Relaxed structures from a DFT study of a vacancy of Se beside a vacancy of Se in the same plane in free-standing monolayer 1T-ZrSe2

They can include metastable forms and reference structures, such as a clean host or a free molecule. Learned potentials proposed many of the starting structures, and made any amorphous part.

A slab (Se70Zr36, charge +2, net moment 2 μB), relaxed in HSE06:
106
Lattice="22.7534 0 0 -11.3767 19.705 0 0 0 19" pbc="T T F"
Se 20.856 0.808 7.568
Se 18.711 4.522 7.568
Se 16.977 1.044 7.782
Se 13.196 1.1 7.945
Se 15.014 4.457 7.883
Se 16.871 7.814 7.876
Se 7.575 17.343 7.884
Se 11.41 17.272 7.876
Se 3.759 17.446 7.945
Se -0.033 17.497 8.012
Se 9.44 1.124 8.058
Se 5.67 1.167 8.121
Se 11.314 4.44 8.056
Se 13.209 7.722 8.092
Se -3.781 10.923 8.084
Se 0.053 10.895 8.121
Se 15.132 10.965 8.124
Se 5.71 14.147 8.056
Se 9.5 14.147 8.093
Se -5.708 14.22 8.1
Se -1.895 14.209 8.058
Se 1.901 14.182 8.058
Se 13.269 14.191 8.124
Se -7.6 17.537 8.084
Se -3.811 17.528 8.058
Se 7.586 4.442 8.158
Se 3.874 4.489 8.222
Se 2.032 7.679 8.222
Se 5.751 7.699 8.234
Se 9.482 7.699 8.174
Se 3.847 10.917 8.158
Se 7.616 10.93 8.174
Se 11.37 10.944 8.177
Se 1.796 1.35 8.268
Se -1.726 7.449 8.269
Zr 20.35 2.992 8.718
Zr 18.647 6.709 9.224
Zr 11.342 19.362 9.224
Zr 16.851 3.259 9.295
Zr 7.456 19.533 9.295
Zr 3.728 19.668 9.436
Zr 13.199 3.261 9.535
Zr 5.631 16.37 9.535
Zr 3.801 0.002 9.619
Zr 7.595 0.001 9.631
Zr 15.018 6.563 9.594
Zr -1.891 9.859 9.619
Zr 0.005 13.146 9.631
Zr -3.769 13.153 9.619
Zr 9.4 16.293 9.595
Zr -5.662 16.433 9.619
Zr -1.889 16.425 9.611
Zr 1.873 16.411 9.568
Zr -0.02 19.691 9.568
Zr 9.525 3.279 9.667
Se -0.372 4.164 9.673
Zr 11.346 6.569 9.711
Zr -5.736 9.931 9.682
Zr 13.25 9.859 9.744
Zr -7.586 13.136 9.696
Zr 7.569 13.11 9.712
Zr 11.371 13.113 9.744
Zr 3.81 13.178 9.667
Zr -9.436 16.34 9.683
Zr 5.863 3.301 9.766
Zr 2.257 3.444 9.828
Zr 7.665 6.597 9.797
Zr 0.318 6.801 9.828
Zr 5.754 9.908 9.796
Zr 9.504 9.866 9.786
Zr 1.998 9.995 9.765
Zr 4.002 6.689 9.909
Se 19.043 2.237 10.711
Se 17.157 5.421 10.915
Se 9.481 18.717 10.915
Se 15.218 2.168 11.007
Se 5.694 18.664 11.007
Se -3.832 8.597 11.052
Se 1.919 18.624 11.097
Se -9.64 18.657 11.052
Se 11.418 2.145 11.182
Se 13.313 5.406 11.196
Se 15.187 8.699 11.208
Se -5.662 12.04 11.238
Se -1.902 12 11.194
Se -3.792 15.326 11.188
Se -0.006 15.335 11.174
Se -7.573 15.351 11.239
Se 3.774 15.385 11.182
Se 7.546 15.395 11.196
Se 11.335 15.371 11.209
Se -5.728 18.626 11.194
Se -1.891 18.601 11.174
Se 7.641 2.135 11.284
Se 3.845 2.165 11.341
Se 9.544 5.428 11.307
Se 11.404 8.737 11.314
Se 0.005 8.816 11.341
Se 1.877 12.118 11.283
Se 5.68 12.12 11.306
Se 9.476 12.076 11.314
Se 13.292 12.053 11.29
Se 5.803 5.457 11.394
Se 2.062 5.569 11.432
Se 7.623 8.78 11.36
Se 3.835 8.865 11.393

A slab (Se70Zr36, charge +2), relaxed in HSE06:
106
Lattice="22.7534 0 0 -11.3767 19.705 0 0 0 19" pbc="T T F"
Se 20.864 0.816 7.571
Se 18.706 4.539 7.567
Se 16.974 1.054 7.773
Se 13.2 1.107 7.938
Se 15.015 4.464 7.873
Se 16.868 7.824 7.88
Se 11.412 17.279 7.886
Se 7.576 17.357 7.892
Se -0.028 17.501 8.001
Se 3.76 17.454 7.95
Se 9.444 1.128 8.057
Se 5.681 1.17 8.126
Se 11.315 4.445 8.069
Se 13.206 7.727 8.099
Se -3.78 10.922 8.082
Se 0.055 10.896 8.135
Se 15.131 10.972 8.134
Se -5.706 14.222 8.102
Se -1.892 14.212 8.058
Se 1.901 14.185 8.064
Se 5.709 14.154 8.08
Se 9.496 14.162 8.116
Se 13.268 14.197 8.135
Se -7.594 17.537 8.079
Se -3.802 17.529 8.06
Se 7.586 4.442 8.158
Se 3.883 4.49 8.235
Se 2.03 7.679 8.24
Se 5.746 7.702 8.246
Se 9.482 7.707 8.191
Se 3.837 10.918 8.171
Se 7.614 10.942 8.203
Se 11.366 10.952 8.185
Se 1.81 1.348 8.257
Se -1.728 7.447 8.273
Zr 20.355 3.008 8.703
Zr 18.643 6.72 9.226
Zr 11.361 19.374 9.225
Zr 16.858 3.278 9.289
Zr 7.463 19.558 9.29
Zr 3.73 19.685 9.43
Zr 13.208 3.259 9.53
Zr 5.625 16.39 9.531
Zr 15.017 6.572 9.6
Zr -1.904 9.863 9.627
Zr -3.769 13.159 9.624
Zr -0.006 13.151 9.631
Zr 9.419 16.306 9.618
Zr -5.651 16.432 9.623
Zr -1.885 16.429 9.615
Zr 1.863 16.424 9.569
Zr -7.558 19.699 9.622
Zr -3.769 19.699 9.635
Zr -0.015 19.694 9.568
Zr 9.533 3.272 9.671
Se -0.367 4.151 9.687
Zr 11.351 6.572 9.721
Zr -5.738 9.94 9.691
Zr -7.577 13.143 9.705
Zr 7.58 13.113 9.737
Zr 3.801 13.186 9.674
Zr -9.42 16.349 9.69
Zr 5.872 3.294 9.773
Zr 2.262 3.423 9.829
Zr 7.674 6.592 9.81
Zr 0.31 6.793 9.834
Zr 5.761 9.897 9.818
Zr 9.512 9.867 9.805
Zr 13.255 9.868 9.753
Zr 1.988 9.992 9.777
Zr 11.386 13.119 9.762
Zr 4.003 6.67 9.92
Se 19.062 2.255 10.707
Se 17.159 5.426 10.918
Se 9.491 18.732 10.915
Se 15.224 2.169 10.999
Se 5.708 18.669 10.999
Se -3.832 8.599 11.06
Se 1.927 18.627 11.098
Se -9.633 18.665 11.059
Se 11.428 2.151 11.195
Se 13.313 5.405 11.195
Se 15.19 8.701 11.223
Se -5.658 12.045 11.248
Se -1.897 12.002 11.201
Se -3.784 15.327 11.202
Se 0.004 15.333 11.175
Se -7.563 15.354 11.244
Se 3.79 15.384 11.187
Se 7.552 15.403 11.196
Se 11.346 15.381 11.228
Se -5.715 18.623 11.199
Se -1.882 18.601 11.18
Se 7.653 2.131 11.282
Se 9.552 5.427 11.316
Se 11.409 8.737 11.323
Se 1.884 12.115 11.285
Se 5.685 12.118 11.314
Se 9.481 12.078 11.331
Se 13.299 12.056 11.305
Se 3.848 2.162 11.355
Se 5.804 5.451 11.403
Se 2.067 5.558 11.433
Se 0.007 8.803 11.353
Se 7.626 8.775 11.384
Se 3.84 8.855 11.393

A slab (Se70Zr36, charge +1, net moment 1 μB), relaxed in HSE06:
106
Lattice="22.7534 0 0 -11.3767 19.705 0 0 0 19" pbc="T T F"
Se 20.858 0.82 7.585
Se 18.729 4.511 7.582
Se 16.98 1.041 7.786
Se 13.203 1.094 7.935
Se 15.025 4.448 7.864
Se 16.883 7.806 7.858
Se 7.579 17.348 7.87
Se 11.413 17.279 7.862
Se 3.759 17.45 7.933
Se 9.446 1.116 8.039
Se 11.322 4.434 8.02
Se -1.889 14.211 8.04
Se 1.903 14.186 8.037
Se 5.713 14.151 8.028
Se -3.808 17.531 8.036
Se -0.029 17.499 7.995
Se 5.673 1.161 8.109
Se 7.592 4.436 8.12
Se 9.49 7.695 8.132
Se 13.221 7.716 8.057
Se -3.774 10.923 8.059
Se 0.054 10.897 8.1
Se 3.851 10.92 8.123
Se 7.624 10.932 8.13
Se 11.38 10.945 8.131
Se 15.143 10.964 8.084
Se -5.698 14.222 8.076
Se 9.503 14.151 8.061
Se 13.279 14.193 8.094
Se -7.595 17.545 8.065
Se 3.873 4.485 8.202
Se 2.031 7.679 8.201
Se 5.755 7.699 8.193
Se 1.792 1.353 8.272
Se -1.721 7.445 8.26
Zr 20.351 2.989 8.762
Zr 18.653 6.714 9.221
Zr 11.346 19.358 9.227
Zr 16.844 3.258 9.301
Zr 7.452 19.522 9.302
Zr 3.726 19.669 9.435
Zr 13.193 3.262 9.517
Zr 5.63 16.365 9.519
Zr 3.807 0 9.618
Zr 7.599 0.005 9.621
Zr 9.53 3.279 9.644
Zr 15.022 6.561 9.568
Zr -1.89 9.867 9.604
Zr -3.768 13.159 9.599
Zr 0.01 13.155 9.612
Zr 3.816 13.182 9.642
Zr 9.405 16.286 9.576
Zr -5.658 16.434 9.604
Zr -1.892 16.432 9.593
Zr 1.872 16.414 9.557
Zr -0.022 19.697 9.557
Zr 5.876 3.303 9.742
Se -0.374 4.163 9.729
Zr 11.354 6.565 9.672
Zr -5.738 9.935 9.655
Zr 9.515 9.861 9.743
Zr 13.255 9.857 9.705
Zr 2.007 10.005 9.736
Zr -7.58 13.136 9.667
Zr 7.574 13.108 9.675
Zr 11.379 13.107 9.709
Zr -9.425 16.335 9.66
Zr 2.266 3.448 9.826
Zr 7.677 6.594 9.755
Zr 0.324 6.807 9.82
Zr 5.765 9.912 9.755
Zr 4.012 6.694 9.874
Se 19.023 2.224 10.735
Se 17.151 5.429 10.908
Se 9.483 18.704 10.913
Se 15.209 2.168 11.009
Se -3.83 8.604 11.042
Se -9.632 18.65 11.045
Se 5.689 18.656 11.009
Se 1.915 18.622 11.09
Se 11.416 2.149 11.174
Se 13.309 5.416 11.171
Se 15.186 8.703 11.184
Se -5.662 12.043 11.213
Se -1.9 12.005 11.176
Se -7.571 15.346 11.225
Se -3.791 15.327 11.177
Se -0.008 15.336 11.163
Se 3.773 15.383 11.169
Se 7.55 15.385 11.175
Se 11.341 15.364 11.185
Se -5.724 18.627 11.185
Se -1.891 18.604 11.163
Se 7.645 2.142 11.273
Se 3.856 2.171 11.335
Se 9.545 5.439 11.274
Se 11.406 8.739 11.281
Se 0.014 8.824 11.327
Se 7.63 8.783 11.321
Se 1.882 12.122 11.261
Se 5.689 12.118 11.275
Se 9.48 12.074 11.273
Se 13.292 12.053 11.256
Se 5.813 5.47 11.36
Se 2.083 5.586 11.418
Se 3.846 8.87 11.36

A slab (Se70Zr36), relaxed in HSE06:
106
Lattice="22.7534 0 0 -11.3767 19.705 0 0 0 19" pbc="T T F"
Se 20.853 0.828 7.595
Se 18.729 4.508 7.596
Se 16.97 1.04 7.785
Se 13.202 1.096 7.934
Se 15.028 4.438 7.862
Se 16.886 7.802 7.854
Se 11.409 17.29 7.853
Se 7.566 17.363 7.862
Se 3.758 17.453 7.934
Se 9.446 1.115 8.034
Se 11.323 4.429 8.015
Se 13.222 7.717 8.038
Se -1.889 14.213 8.037
Se 1.897 14.19 8.034
Se 5.705 14.158 8.014
Se 9.503 14.159 8.038
Se -3.803 17.529 8.037
Se -0.029 17.498 7.994
Se 5.672 1.164 8.095
Se 7.597 4.43 8.102
Se 9.491 7.696 8.091
Se -3.769 10.923 8.058
Se 0.052 10.897 8.095
Se 3.843 10.931 8.101
Se 7.619 10.939 8.091
Se 11.383 10.95 8.1
Se 15.149 10.967 8.071
Se -5.696 14.226 8.07
Se 13.281 14.202 8.07
Se -7.593 17.547 8.057
Se 3.877 4.486 8.181
Se 2.032 7.681 8.181
Se 5.765 7.706 8.162
Se 1.787 1.353 8.266
Se -1.727 7.439 8.266
Zr 20.344 2.987 8.787
Zr 18.646 6.709 9.233
Zr 11.341 19.36 9.233
Zr 16.849 3.251 9.313
Zr 7.448 19.533 9.312
Zr 3.728 19.667 9.445
Zr 13.198 3.259 9.519
Zr 5.63 16.367 9.518
Zr 3.807 0.006 9.607
Zr 7.601 0.005 9.613
Zr 9.529 3.28 9.633
Zr 15.013 6.555 9.56
Zr -1.883 9.861 9.608
Zr 17.013 9.933 9.65
Zr 0.014 13.147 9.613
Zr -3.766 13.152 9.596
Zr 3.813 13.179 9.633
Zr 9.391 16.291 9.559
Zr 13.317 16.334 9.649
Zr -5.661 16.434 9.596
Zr -1.884 16.427 9.599
Zr 1.876 16.413 9.559
Zr -0.016 19.69 9.559
Zr 5.871 3.314 9.728
Se -0.376 4.161 9.746
Zr 7.676 6.603 9.728
Zr 11.347 6.571 9.653
Zr 5.765 9.913 9.727
Zr 9.503 9.864 9.703
Zr 13.245 9.856 9.678
Zr 2.014 9.994 9.728
Zr 7.573 13.108 9.652
Zr 11.366 13.109 9.678
Zr 15.167 13.135 9.652
Zr 2.27 3.454 9.813
Zr 4.022 6.7 9.844
Zr 0.335 6.805 9.813
Se 19.015 2.22 10.764
Se 17.136 5.427 10.918
Se 9.477 18.693 10.918
Se 15.199 2.163 11.017
Se -3.836 8.606 11.045
Se -9.633 18.647 11.045
Se 5.681 18.648 11.016
Se 1.908 18.616 11.099
Se 11.41 2.151 11.173
Se 13.3 5.414 11.169
Se 15.173 8.703 11.169
Se -5.671 12.039 11.211
Se -1.903 12.002 11.177
Se 13.283 12.047 11.231
Se -7.577 15.341 11.21
Se -3.797 15.322 11.175
Se -0.008 15.328 11.167
Se 3.776 15.373 11.172
Se 7.547 15.379 11.168
Se 11.332 15.356 11.168
Se -5.726 18.623 11.177
Se -1.897 18.601 11.167
Se 7.644 2.144 11.257
Se 3.854 2.174 11.326
Se 9.542 5.435 11.255
Se 5.816 5.473 11.348
Se 11.398 8.742 11.254
Se 0.018 8.818 11.326
Se 7.63 8.783 11.295
Se 3.856 8.868 11.348
Se 1.887 12.115 11.257
Se 5.687 12.113 11.254
Se 9.478 12.067 11.254
Se 2.095 5.588 11.405

A slab (Se70Zr36, charge +1, net moment 3 μB), relaxed in HSE06:
106
Lattice="22.7534 0 0 -11.3767 19.705 0 0 0 19" pbc="T T F"
Se 20.854 0.817 7.588
Se 18.719 4.515 7.588
Se 16.976 1.044 7.793
Se 13.198 1.096 7.941
Se 15.017 4.451 7.879
Se 16.873 7.807 7.863
Se 7.571 17.348 7.878
Se 11.406 17.278 7.863
Se 3.755 17.45 7.941
Se 9.442 1.118 8.038
Se 11.317 4.429 8.022
Se -1.897 14.209 8.042
Se 1.896 14.187 8.038
Se 5.702 14.155 8.022
Se -3.812 17.526 8.042
Se -0.033 17.497 8
Se 5.667 1.158 8.103
Se 7.585 4.436 8.121
Se 9.483 7.694 8.124
Se 13.211 7.713 8.056
Se -3.781 10.923 8.064
Se 0.044 10.897 8.103
Se 3.842 10.919 8.121
Se 7.612 10.933 8.124
Se 11.369 10.943 8.124
Se 15.133 10.965 8.086
Se -5.706 14.221 8.077
Se 9.493 14.153 8.056
Se 13.27 14.191 8.086
Se -7.6 17.538 8.063
Se 3.868 4.481 8.192
Se 2.022 7.677 8.192
Se 5.747 7.697 8.184
Se 1.79 1.347 8.263
Se -1.731 7.445 8.263
Zr 20.348 2.99 8.756
Zr 18.643 6.72 9.233
Zr 11.349 19.354 9.233
Zr 16.843 3.262 9.311
Zr 7.455 19.524 9.311
Zr 3.73 19.669 9.441
Zr 13.194 3.267 9.527
Zr 5.634 16.362 9.527
Zr 7.601 0.002 9.613
Zr 9.526 3.282 9.641
Zr 15.014 6.573 9.58
Zr -1.898 9.865 9.61
Zr 0.009 13.15 9.613
Zr -3.773 13.155 9.604
Zr 3.813 13.178 9.641
Zr 9.407 16.285 9.58
Zr -5.663 16.428 9.604
Zr -1.887 16.426 9.596
Zr 1.877 16.412 9.56
Zr -7.575 19.698 9.61
Zr -0.017 19.693 9.56
Zr 5.867 3.299 9.732
Se -0.373 4.163 9.711
Zr 7.669 6.598 9.747
Zr 11.344 6.57 9.673
Zr 5.756 9.911 9.747
Zr 9.504 9.866 9.734
Zr 13.243 9.861 9.703
Zr 17.006 9.939 9.657
Zr 1.999 10 9.732
Zr 7.57 13.108 9.672
Zr 11.369 13.107 9.702
Zr 15.162 13.133 9.668
Zr 13.318 16.327 9.656
Zr 2.261 3.444 9.816
Zr 0.321 6.805 9.816
Zr 4.006 6.692 9.866
Se 19.029 2.229 10.736
Se 17.148 5.431 10.918
Se 9.485 18.703 10.918
Se 15.209 2.171 11.016
Se -3.834 8.611 11.048
Se -9.629 18.648 11.048
Se 5.692 18.654 11.016
Se 1.916 18.622 11.097
Se 11.414 2.149 11.171
Se 13.305 5.419 11.177
Se 15.182 8.713 11.188
Se -5.663 12.045 11.219
Se -1.901 12.003 11.18
Se -7.57 15.347 11.219
Se -3.792 15.327 11.176
Se -0.005 15.334 11.163
Se 3.776 15.379 11.17
Se 7.553 15.382 11.177
Se 11.344 15.36 11.188
Se -5.724 18.626 11.18
Se -1.892 18.603 11.163
Se 7.642 2.141 11.264
Se 3.855 2.17 11.324
Se 9.542 5.438 11.273
Se 11.403 8.742 11.274
Se 0.015 8.822 11.324
Se 7.629 8.784 11.312
Se 1.883 12.116 11.264
Se 5.689 12.113 11.273
Se 9.48 12.072 11.274
Se 13.291 12.053 11.256
Se 5.811 5.465 11.352
Se 2.08 5.58 11.412
Se 3.846 8.868 11.352

A slab (Se70Zr36, charge +2, net moment 2 μB), relaxed in r2SCAN+rVV10:
106
Lattice="22.7573 0 0 -11.3786 19.7084 0 0 0 19" pbc="T T F"
Se 20.863 0.79 7.554
Se 18.702 4.535 7.554
Se 16.988 1.049 7.793
Se 15.014 4.459 7.904
Se 16.873 7.817 7.892
Se 7.575 17.343 7.904
Se 11.413 17.274 7.892
Se 13.201 1.104 7.961
Se 3.764 17.45 7.961
Se -0.03 17.501 8.023
Se 9.443 1.127 8.081
Se 5.674 1.169 8.138
Se 11.315 4.44 8.091
Se 13.209 7.722 8.124
Se -3.785 10.929 8.093
Se 0.056 10.9 8.138
Se 15.132 10.967 8.144
Se 5.709 14.149 8.091
Se 9.499 14.148 8.124
Se -5.711 14.222 8.116
Se -1.895 14.212 8.07
Se 1.905 14.184 8.081
Se 13.27 14.191 8.144
Se -7.6 17.536 8.093
Se -3.811 17.531 8.07
Se 7.586 4.44 8.191
Se 3.873 4.49 8.241
Se 2.032 7.679 8.242
Se 9.481 7.699 8.212
Se 3.845 10.919 8.191
Se 7.615 10.931 8.212
Se 11.368 10.943 8.205
Se 1.807 1.342 8.258
Se -1.727 7.463 8.258
Se 5.749 7.699 8.27
Zr 20.354 2.992 8.674
Zr 18.665 6.713 9.229
Zr 11.353 19.378 9.229
Zr 16.866 3.267 9.304
Zr 7.47 19.542 9.304
Zr 3.729 19.671 9.445
Zr 13.206 3.26 9.558
Se -0.373 4.164 9.608
Zr 15.032 6.575 9.623
Zr -1.9 9.864 9.633
Zr -3.776 13.156 9.639
Zr 9.417 16.3 9.623
Zr -5.666 16.43 9.639
Zr -1.896 16.424 9.629
Zr 1.865 16.414 9.586
Zr 5.633 16.376 9.558
Zr -7.579 19.7 9.633
Zr -0.024 19.687 9.586
Zr 9.521 3.275 9.698
Zr -5.734 9.935 9.703
Zr -7.585 13.139 9.722
Zr -0.007 13.15 9.65
Zr 3.804 13.178 9.698
Zr -9.435 16.345 9.703
Zr -3.787 19.697 9.65
Zr 5.852 3.293 9.792
Zr 2.243 3.432 9.832
Zr 7.662 6.602 9.84
Zr 11.352 6.58 9.752
Zr 0.3 6.796 9.832
Zr 5.755 9.904 9.84
Zr 9.51 9.87 9.828
Zr 13.257 9.868 9.774
Zr 1.984 9.991 9.792
Zr 7.581 13.111 9.752
Zr 11.381 13.117 9.774
Zr 3.988 6.682 9.942
Se 19.073 2.253 10.698
Se 17.174 5.42 10.928
Se 9.487 18.733 10.928
Se 15.232 2.175 11.021
Se 5.707 18.673 11.021
Se -3.826 8.594 11.072
Se 1.925 18.63 11.114
Se -9.642 18.668 11.072
Se 11.423 2.149 11.207
Se 13.322 5.408 11.223
Se 15.196 8.701 11.241
Se -1.904 12.003 11.215
Se -3.792 15.329 11.214
Se -0.004 15.339 11.198
Se 3.78 15.388 11.207
Se 7.552 15.403 11.223
Se 11.34 15.379 11.241
Se -5.729 18.628 11.215
Se -1.889 18.605 11.198
Se 7.638 2.135 11.309
Se 9.543 5.427 11.34
Se -5.661 12.041 11.266
Se 1.875 12.117 11.309
Se 5.679 12.121 11.34
Se 13.296 12.056 11.325
Se -7.574 15.355 11.266
Se 3.831 2.162 11.359
Se 5.791 5.453 11.425
Se 2.04 5.558 11.446
Se 11.409 8.74 11.356
Se -0.006 8.807 11.359
Se 7.62 8.779 11.407
Se 3.825 8.859 11.425
Se 9.481 12.08 11.356

A slab (Se70Zr36, charge +2, net moment 2 μB), relaxed in rev-vdW-DF2:
106
Lattice="22.6628 0 0 -11.3314 19.6266 0 0 0 19" pbc="T T F"
Se 20.776 0.775 7.526
Se 18.613 4.521 7.527
Se 16.919 1.045 7.762
Se 13.145 1.107 7.925
Se 14.941 4.454 7.882
Se 16.789 7.793 7.882
Se 11.366 17.185 7.882
Se 7.551 17.255 7.882
Se 3.754 17.372 7.925
Se -1.888 14.15 8.031
Se -0.029 17.429 7.977
Se -3.798 17.459 8.031
Se 9.403 1.132 8.051
Se 5.654 1.172 8.113
Se 11.263 4.435 8.08
Se 13.147 7.697 8.129
Se -3.778 10.881 8.068
Se 0.065 10.853 8.113
Se 15.06 10.92 8.144
Se 1.905 14.119 8.051
Se 5.695 14.078 8.08
Se 9.462 14.079 8.129
Se 13.209 14.124 8.144
Se -5.696 14.157 8.095
Se -7.574 17.456 8.068
Se 1.802 1.345 8.237
Se 7.555 4.434 8.185
Se 3.865 4.481 8.239
Se -1.712 7.431 8.237
Se 2.036 7.649 8.239
Se 9.443 7.673 8.227
Se 3.84 10.868 8.185
Se 7.59 10.883 8.227
Se 11.318 10.896 8.22
Se 5.73 7.67 8.281
Zr 20.26 2.974 8.666
Zr 18.584 6.687 9.223
Zr 11.305 19.293 9.223
Zr 16.784 3.255 9.287
Zr 7.434 19.45 9.287
Zr 3.705 19.585 9.418
Zr 13.145 3.245 9.551
Se -0.385 4.139 9.647
Zr 14.966 6.552 9.639
Zr -1.896 9.829 9.615
Zr -3.76 13.105 9.627
Zr -0.012 13.097 9.634
Zr 9.38 16.227 9.639
Zr 1.851 16.344 9.562
Zr 5.606 16.304 9.551
Zr -5.639 16.359 9.627
Zr -1.89 16.355 9.604
Zr -7.545 19.612 9.615
Zr -3.772 19.61 9.634
Zr -0.029 19.6 9.562
Zr 9.484 3.258 9.699
Zr -5.71 9.897 9.719
Zr -7.55 13.087 9.74
Zr 3.787 13.127 9.699
Zr -9.392 16.275 9.719
Zr 5.836 3.276 9.799
Zr 2.241 3.413 9.839
Zr 11.304 6.556 9.782
Zr 0.299 6.776 9.839
Zr 13.206 9.832 9.806
Zr 1.978 9.958 9.799
Zr 7.553 13.053 9.782
Zr 11.34 13.063 9.806
Zr 7.633 6.578 9.872
Zr 9.477 9.833 9.871
Zr 5.736 9.863 9.872
Zr 3.973 6.656 9.972
Se 18.984 2.238 10.7
Se 17.109 5.389 10.939
Se 9.444 18.664 10.939
Se 15.169 2.161 11.024
Se 5.679 18.598 11.024
Se -3.802 8.555 11.085
Se -9.601 18.599 11.085
Se 1.917 18.553 11.109
Se 11.378 2.131 11.217
Se -1.893 11.956 11.221
Se -3.77 15.269 11.221
Se -0.004 15.281 11.198
Se 3.758 15.331 11.217
Se -1.877 18.525 11.198
Se -5.701 18.551 11.221
Se 7.613 2.116 11.326
Se 13.272 5.373 11.252
Se 15.14 8.661 11.281
Se -5.626 11.997 11.293
Se 1.861 12.077 11.326
Se -7.532 15.298 11.293
Se 7.512 15.349 11.252
Se 11.293 15.324 11.281
Se 3.824 2.143 11.375
Se 9.507 5.392 11.376
Se 11.366 8.699 11.409
Se -0.009 8.782 11.375
Se 9.44 12.036 11.409
Se 13.248 12.01 11.371
Se 5.646 12.08 11.377
Se 5.769 5.42 11.463
Se 2.027 5.532 11.474
Se 7.585 8.741 11.461
Se 3.802 8.829 11.463

A slab (Se70Zr36, charge +1, net moment 3 μB), relaxed in r2SCAN+rVV10:
106
Lattice="22.7573 0 0 -11.3786 19.7084 0 0 0 19" pbc="T T F"
Se 20.86 0.799 7.574
Se 18.707 4.527 7.574
Se 16.987 1.048 7.805
Se 15.017 4.45 7.903
Se 16.876 7.81 7.882
Se 7.57 17.35 7.903
Se 11.409 17.28 7.882
Se 13.202 1.1 7.961
Se -0.031 17.501 8.017
Se 3.76 17.453 7.961
Se 9.445 1.121 8.062
Se 5.672 1.16 8.119
Se 11.318 4.429 8.063
Se 13.212 7.715 8.089
Se -3.785 10.929 8.077
Se 0.047 10.902 8.119
Se 15.133 10.966 8.112
Se -5.709 14.223 8.095
Se -1.898 14.214 8.057
Se 1.901 14.189 8.062
Se 5.702 14.157 8.063
Se 9.494 14.154 8.089
Se 13.271 14.192 8.112
Se -7.599 17.536 8.077
Se -3.811 17.528 8.057
Se 7.586 4.434 8.157
Se 3.87 4.484 8.21
Se 2.025 7.679 8.21
Se 5.746 7.697 8.221
Se 9.482 7.694 8.166
Se 3.84 10.922 8.157
Se 7.611 10.934 8.166
Se 11.369 10.944 8.162
Se 1.8 1.34 8.25
Se -1.733 7.459 8.25
Zr 20.35 2.99 8.711
Zr 18.662 6.719 9.239
Zr 11.357 19.372 9.239
Zr 16.86 3.267 9.324
Zr 7.466 19.537 9.324
Zr 3.728 19.671 9.454
Zr 13.202 3.264 9.555
Se -0.372 4.165 9.631
Zr 15.027 6.58 9.61
Zr -1.902 9.869 9.623
Zr -3.777 13.158 9.626
Zr -0.002 13.154 9.635
Zr 9.419 16.293 9.61
Zr -5.665 16.428 9.626
Zr -1.893 16.426 9.619
Zr 1.868 16.414 9.582
Zr 5.635 16.371 9.554
Zr -7.576 19.696 9.623
Zr -3.781 19.7 9.635
Zr -0.022 19.689 9.582
Zr 9.521 3.278 9.676
Zr 11.348 6.579 9.718
Zr 13.251 9.867 9.737
Zr 17.016 9.94 9.68
Zr 7.579 13.108 9.718
Zr 11.377 13.112 9.737
Zr 15.168 13.137 9.697
Zr 3.806 13.177 9.676
Zr 13.323 16.336 9.68
Zr 5.854 3.292 9.761
Zr 2.247 3.434 9.816
Zr 7.663 6.602 9.794
Zr 0.304 6.799 9.815
Zr 5.756 9.906 9.793
Zr 9.507 9.869 9.778
Zr 1.986 9.994 9.761
Zr 3.993 6.685 9.901
Se 19.06 2.245 10.727
Se 17.165 5.428 10.935
Se 9.491 18.721 10.935
Se 15.221 2.177 11.034
Se 5.703 18.663 11.034
Se -3.826 8.608 11.068
Se 1.922 18.628 11.121
Se -9.63 18.661 11.068
Se 11.419 2.153 11.197
Se 13.315 5.418 11.209
Se 15.192 8.713 11.22
Se -5.662 12.044 11.249
Se -1.902 12.005 11.204
Se -3.792 15.329 11.204
Se -0.004 15.338 11.191
Se -7.572 15.352 11.249
Se 3.781 15.382 11.197
Se 7.557 15.392 11.209
Se 11.349 15.369 11.22
Se -5.726 18.628 11.204
Se -1.891 18.606 11.191
Se 7.638 2.142 11.291
Se 3.84 2.168 11.341
Se 9.542 5.436 11.313
Se 11.407 8.746 11.32
Se 0.004 8.811 11.341
Se 1.881 12.113 11.291
Se 5.686 12.115 11.313
Se 9.484 12.075 11.319
Se 13.295 12.056 11.295
Se 5.799 5.46 11.389
Se 2.056 5.567 11.426
Se 7.626 8.783 11.361
Se 3.835 8.862 11.389
